Trigonal KMg2Cd2P3 from first principles

KMg2Cd2P3 was modelled from KMg2Cd2As3 (R-3m; itself a constructed crystal) by replacing As by P.

How was it computed?
Structure relaxed by r2SCAN in a DFT program. Relaxed separately: the hybrid HSE06, PBEsol and the machine-learned potential PET-OMat-S.

Computing times, on virtual CPUs of a shared Intel Xeon server
Method | k-points | One run
r2SCAN | 6×6×6 | 61 s on 1 CPU
PBEsol | 6×6×6 | 39 s on 1 CPU
r2SCAN+D4+SOC | 6×6×6 | 87 s on 2 CPUs
HSE06 | 4×4×4 | 76 s on 2 CPUs
HISS | 4×4×4 | 70 s on 2 CPUs
PET-OMat-S | n/a | under 1 s on 1 CPU
One run is the wall time to compute the 8-atom cell from scratch, at fixed geometry with those k-points, plus any analysis of its bands, orbitals and charges, which differs between methods. Semilocal runs correct the energies, forces and stresses of HSE06 and HISS for a coarse k-mesh, and a single run's time leaves them out.

The formation energy's elemental references include orthorhombic P. The HSE06 k-mesh is coarse, which can put its gap about 0.1 eV off.

What does the calculation predict?
Property | Method and value
Band gap (eV) | r2SCAN gives 1.12, HSE06 gives 1.41, PBEsol gives 0.67
Formation energy (eV/atom) | r2SCAN gives −0.574, HSE06 gives −0.534, PBEsol gives −0.445, PET-OMat-S gives −0.455
Volume per atom (Å³) | r2SCAN gives 23.78, HSE06 gives 23.93, PBEsol gives 23.22, PET-OMat-S gives 24.27
Bulk modulus (GPa) | PBEsol gives 44, PET-OMat-S gives 40
Harmonic-mean hole mass (m_e) | r2SCAN gives 0.20, HSE06 gives 0.21, PBEsol gives 0.15
Shear modulus (GPa) | PBEsol gives 28, PET-OMat-S gives 25
Debye temperature from elasticity (K) | PBEsol gives 324, PET-OMat-S gives 308
Highest TO phonon at Γ (cm⁻¹) | r2SCAN gives 382, PBEsol gives 377, PET-OMat-S gives 369

In r2SCAN the gap is nearly direct; the valence edge is mainly P p.

What is known of its stability?
At 0 K, r2SCAN finds no imaginary vibration at the zone centre.

Where are the atoms?
The crystal is trigonal, R-3m (No. 166, hexagonal axes), with a = 4.319 Å, c = 35.336 Å. Its sites are Mg 6c (0, 0, 0.1977); K 3a (0, 0, 0); P 3b (0, 0, 1/2), 6c (0, 0, 0.2689); Cd 6c (0, 0, 0.4106).